Relaxed surfaces of Ba2OsO6 (P-3m1)

Miller indices refer to the conventional cell with roughly a = 5.7 Å, c = 4.6 Å. A slab's termination, or an adsorbate's site, needn't be the most stable one. Unless it was free, the lattice is the bulk crystal's, which may come from another functional.

A (01-11) slab (8 Ba, 24 O and 4 Os atoms), relaxed in r2SCAN:
36
Lattice="5.6892 0 0 -2.8446 6.7322 0 0 0 28.4415" pbc="T T F"
O 1.371 2.983 7.925
O 4.318 2.983 7.925
O 0 4.975 8.883
Os 0 3.146 9.057
Ba 2.845 5.141 9.16
O 0 1.245 9.296
Ba 2.845 1.192 9.477
O -1.302 3.228 10.46
O 1.302 3.228 10.46
O -1.324 6.093 11.26
O 1.324 6.093 11.26
O 2.845 1.35 12.26
Ba 0 1.623 12.316
Os 0 6.248 12.558
Ba 2.845 4.147 12.722
O 0 4.426 12.849
O -1.325 6.412 13.828
O 1.325 6.412 13.828
O 1.519 2.488 14.613
O 4.17 2.488 14.613
O 2.845 4.474 15.592
Ba 0 4.752 15.719
Os 2.845 2.652 15.883
Ba 0 0.544 16.126
O 2.845 0.817 16.181
O 1.521 2.806 17.181
O 4.168 2.806 17.181
O -1.542 5.672 17.981
O 1.542 5.672 17.981
Ba 2.845 0.976 18.964
O 0 0.922 19.146
Ba 0 3.759 19.282
Os 2.845 5.754 19.385
O 2.845 3.924 19.558
O -1.473 5.916 20.516
O 1.473 5.916 20.516

A (02-21) slab (10 Ba, 30 O and 5 Os atoms), relaxed in r2SCAN:
45
Lattice="5.6892 0 0 -2.8446 10.4146 0 0 0 26.8162" pbc="T T F"
O 1.374 3.296 7.882
O 4.315 3.296 7.882
O 0 5.486 8.153
Ba 2.845 5.751 8.486
Os 0 3.842 8.882
O 0 2.149 9.777
Ba 2.845 2.168 9.956
O -1.36 7.478 10.032
O 1.36 7.478 10.032
O 1.312 4.397 10.191
O 4.377 4.397 10.191
O 0 9.695 10.324
Ba 2.845 9.952 10.625
Os 0 8.031 11.12
O 0 6.408 12.022
O 1.519 1.15 12.243
O 4.17 1.15 12.243
Ba 2.845 6.157 12.198
Ba 0 3.618 12.43
O -1.315 8.597 12.356
O 1.315 8.597 12.356
O 2.845 3.349 12.555
Os 2.845 1.711 13.408
O 2.845 0.073 14.261
Ba 2.845 10.219 14.387
O 1.53 5.24 14.46
O 4.159 5.24 14.46
O 1.519 2.272 14.573
O 4.17 2.272 14.573
Ba 0 7.68 14.618
O 2.845 7.429 14.794
Os 2.845 5.806 15.696
Ba 0 3.885 16.191
O 2.845 4.141 16.492
O -1.532 9.44 16.625
O 1.532 9.44 16.625
O -1.485 6.358 16.784
O 1.485 6.358 16.784
Ba 2.845 1.254 16.86
O 0 1.273 17.039
Os 2.845 9.995 17.934
Ba 0 8.086 18.33
O 2.845 8.351 18.664
O 1.374 0.126 18.934
O 4.315 0.126 18.934

A (0001) slab (6 Ba, 18 O and 3 Os atoms), relaxed in r2SCAN:
27
Lattice="5.6892 0 0 -2.8446 4.927 0 0 0 27.5567" pbc="T T F"
O 0 1.515 8.124
Ba 2.845 1.642 8.081
O -1.533 4.17 8.124
O 1.533 4.17 8.124
Os 0 0 9.151
O 1.333 0.77 10.215
O 4.356 0.77 10.215
O 2.845 3.387 10.215
Ba 0 3.285 10.484
Ba 2.845 1.642 12.489
O 0 1.53 12.736
O -1.519 4.162 12.736
O 1.519 4.162 12.736
Os 0 0 13.778
O 1.325 0.765 14.821
O 4.364 0.765 14.821
O 2.845 3.397 14.821
Ba 0 3.285 15.067
Ba 2.845 1.642 17.073
O 0 1.54 17.341
O -1.511 4.157 17.341
O 1.511 4.157 17.341
Os 0 0 18.405
O 1.312 0.757 19.433
O 4.377 0.757 19.433
O 2.845 3.412 19.433
Ba 0 3.285 19.476

A (10-10) slab (6 Ba, 18 O and 3 Os atoms), relaxed in r2SCAN:
27
Lattice="4.5877 0 0 0 5.6892 0 0 0 28.9387" pbc="T T F"
O 3.599 2.845 8.016
Ba 3.275 0 8.178
O 1.075 1.471 8.756
O 1.075 4.219 8.756
Os 0.086 2.845 9.474
O 3.606 1.52 10.307
O 3.606 4.17 10.307
O 1.118 2.845 11.012
Ba 1.266 0 11.242
Ba 3.312 2.845 12.786
O 3.537 0 12.946
O 1.038 1.325 13.698
O 1.038 4.364 13.698
Os 0 0 14.469
O 3.549 1.325 15.241
O 3.549 4.364 15.241
O 1.051 0 15.992
Ba 1.276 2.845 16.153
Ba 3.322 0 17.696
O 3.469 2.845 17.926
O 0.982 1.52 18.631
O 0.982 4.17 18.631
Os 4.502 2.845 19.465
O 3.513 1.471 20.183
O 3.513 4.219 20.183
Ba 1.312 0 20.761
O 0.989 2.845 20.922

A (01-12) slab (10 Ba, 30 O and 5 Os atoms), relaxed in r2SCAN:
45
Lattice="5.6892 0 0 0 10.8696 0 0 0 26.6543" pbc="T T F"
O 1.365 2.25 7.951
O 4.324 2.25 7.951
O 0 0.208 8.83
Ba 2.845 0.054 8.853
Os 0 2.032 9.088
O 0 3.835 9.517
Ba 2.845 3.855 9.762
O 1.524 8.577 9.959
O 4.165 8.577 9.959
O 1.331 1.702 10.453
O 4.358 1.702 10.453
O 2.845 6.476 10.791
Ba 0 6.384 10.895
Os 2.845 8.325 11.189
O 2.845 10.145 11.525
Ba 0 10.442 11.663
O 1.327 4.133 12.063
O 4.362 4.133 12.063
O 1.536 8.017 12.48
O 4.153 8.017 12.48
Ba 2.845 1.826 12.846
O 0 2.044 13.037
Os 0 3.873 13.327
O 0 5.701 13.618
Ba 2.845 5.919 13.809
O 1.536 10.598 14.174
O 4.153 10.598 14.174
O 1.327 3.612 14.592
O 4.362 3.612 14.592
Ba 0 8.173 14.991
O 2.845 8.47 15.129
Os 2.845 10.29 15.465
Ba 0 1.361 15.76
O 2.845 1.27 15.863
O 1.331 6.043 16.201
O 4.358 6.043 16.201
O 1.524 10.038 16.696
O 4.165 10.038 16.696
Ba 2.845 3.89 16.893
O 0 3.91 17.138
Os 0 5.713 17.566
O 0 7.538 17.825
Ba 2.845 7.692 17.802
O 1.365 5.495 18.703
O 4.324 5.495 18.703

A (21-31) slab (12 Ba, 36 O and 6 Os atoms), relaxed in r2SCAN:
54
Lattice="7.3085 0 0 3.5453 10.1974 0 0 0 27.8915" pbc="T T F"
O 7.71 9.441 7.922
Ba 1.993 0.598 8.845
O 10.225 9.621 8.931
O 8.728 7.536 9.47
Os 8.549 9.312 9.479
O 7.272 2.302 9.678
O 4.513 0.897 9.813
O 6.669 8.916 10.264
Ba 4.895 3.501 10.45
O 2.35 2.613 10.617
Ba 4.245 8.033 10.871
O 0.978 0.508 11.295
Os 7.982 2.394 11.347
O 3.014 5.501 11.276
O 9.079 9.271 11.309
O 7.559 4.152 11.473
Ba 7.847 6.92 11.973
O 6.292 2.011 12.12
O 5.281 5.833 12.29
Ba 3.61 0.677 12.418
O 3.964 3.637 12.913
O 1.382 2.353 13.048
Os 3.587 5.457 13.014
O 3.165 7.259 13.19
O 5.664 8.569 13.177
O 1.909 5.09 13.684
Ba 10.658 10.095 13.748
Ba 6.621 3.904 14.144
O 8.061 8.91 14.208
O 4.306 5.431 14.715
O 6.806 6.74 14.701
O 5.044 1.449 14.844
Os 6.383 8.542 14.877
O 2.461 0.165 14.978
Ba 2.815 3.125 15.474
O 4.689 8.166 15.602
O 7.441 1.791 15.771
Ba 9.432 7.08 15.918
O 9.72 9.848 16.419
Os 5.752 1.408 16.545
O 5.447 3.294 16.596
O 8.2 4.729 16.582
O 6.957 8.498 16.616
Ba 5.726 5.967 17.021
O 4.075 1.189 17.274
Ba 1.53 0.301 17.441
O 3.301 5.083 17.628
O 1.912 2.905 18.079
O 6.461 1.5 18.214
Os 8.73 4.688 18.412
O 8.551 6.463 18.421
Ba 4.432 3.204 19.046
O 7.054 4.378 18.961
O 2.26 4.558 19.969

A (12-32) slab (16 Ba, 48 O and 8 Os atoms), relaxed in r2SCAN with the first 30 atoms held:
72
Lattice="7.3085 0 0 -1.5488 12.1703 0 0 0 29.0309" pbc="T T F"
O 0.677 7.051 12.237
Os -0.883 11.325 12.347
O 6.414 3.429 12.456
Ba 2.141 9.537 12.678
O 4.739 10.717 12.812
O 1.708 4.704 12.911
O 0.288 0.739 13.228
O 3.017 6.895 13.327
Ba 5.615 8.076 13.461
O 2.891 2.013 13.683
Os 1.331 6.288 13.793
O -0.229 10.562 13.902
Ba 4.355 4.5 14.124
O -0.355 5.68 14.258
O 2.374 11.837 14.357
O 0.954 7.872 14.674
O 5.231 1.858 14.773
Ba 0.521 3.039 14.907
O 3.556 9.146 15.129
Os 3.545 1.25 15.238
O 1.985 5.525 15.348
Ba 5.021 11.633 15.57
O 1.859 0.643 15.704
O 4.588 6.8 15.802
O 3.168 2.835 16.12
O 5.897 8.991 16.219
Ba 1.186 10.172 16.353
O 5.771 4.109 16.575
Os 4.211 8.384 16.684
O 4.2 0.488 16.794
O 2.772 9.995 7.935
O 3.776 7.635 8.611
O 5.272 9.754 8.968
Os 3.59 9.266 9.323
Ba 0.571 10.781 9.304
O 5.09 4.982 9.38
O 1.679 8.559 9.843
Ba -0.798 7.368 9.954
O 6.193 2.55 10.072
O 0.144 4.792 10.408
O 3.069 10.711 10.358
Ba 2.837 6.139 10.631
Os 5.767 4.133 10.805
O -1.47 12.066 10.79
O 4.109 8.45 10.987
O 4.043 3.45 11.212
Ba 1.403 2.489 11.407
O -0.523 9.708 11.494
O 5.326 5.693 11.81
O 0.824 11.945 11.839
Ba 5.019 0.919 11.991
Ba -0.143 6.619 17.04
O 6.859 1.845 17.221
O 2.504 7.763 17.192
O 3.85 10.001 17.537
Ba 3.474 5.049 17.624
O 0.833 4.088 17.819
O -0.782 11.259 18.043
Os 6.418 3.405 18.226
O 4.798 7.642 18.241
Ba 2.039 1.399 18.4
O 4.733 2.746 18.623
O 0.258 8.997 18.673
O 5.992 4.989 18.959
Ba 5.674 0.17 19.077
O 1.648 11.149 19.188
O -0.214 2.556 19.651
Ba 2.756 8.927 19.727
Os -0.262 10.443 19.708
O 5.364 9.954 20.063
O -0.449 12.073 20.42
O 0.556 9.714 21.096

A (11-22) slab (12 Ba, 36 O and 6 Os atoms), relaxed in r2SCAN:
54
Lattice="7.3085 0 0 0 9.854 0 0 0 28.0151" pbc="T T F"
O 1.278 5.718 7.947
O 0.149 3.372 8.811
Ba 3.774 6.385 9.007
O 6.345 5.608 9.435
Os 0.772 4.937 9.453
O 5.943 0.81 9.59
O 2.489 4.122 9.581
O 1.423 6.415 10.405
O 4.857 8.343 10.375
Ba 5.155 3.26 10.461
Ba 1.44 1.811 10.668
Os 5.667 9.816 11.139
O 3.92 0.781 11.216
O 0.333 4.197 11.215
O 0.013 9.086 11.155
O 4.03 5.695 11.527
O 6.285 1.501 12.045
Ba 6.643 6.578 12.228
Ba 2.759 8.202 12.204
O 2.946 3.419 12.372
O 5.254 9.075 12.814
O 5.311 4.155 13.143
O 1.609 0.773 13.193
Os 3.631 4.919 13.183
O 1.955 5.716 13.205
Ba 4.367 1.545 14.039
Ba 0.51 3.382 13.976
O 4.285 6.447 13.995
O 0.591 8.334 14.02
Os 1.245 0.008 14.832
O 3.268 4.154 14.822
O 2.921 9.065 14.811
O 6.873 0.772 14.873
O 6.93 5.706 15.201
O 1.93 1.508 15.643
Ba 2.118 6.579 15.811
Ba 5.542 8.203 15.787
O 5.9 3.426 15.97
O 0.847 9.086 16.489
O 4.544 0.73 16.8
O 0.956 4.146 16.8
Os 6.518 4.965 16.876
O 4.863 5.695 16.861
Ba 3.437 3.116 17.347
Ba 7.03 1.667 17.555
O 0.019 6.438 17.64
O 3.454 8.366 17.61
O 2.387 0.805 18.434
O 6.242 4.117 18.425
O 5.84 9.173 18.58
Os 4.105 9.844 18.563
Ba 1.102 8.396 19.008
O 4.728 1.555 19.204
O 3.598 9.063 20.068
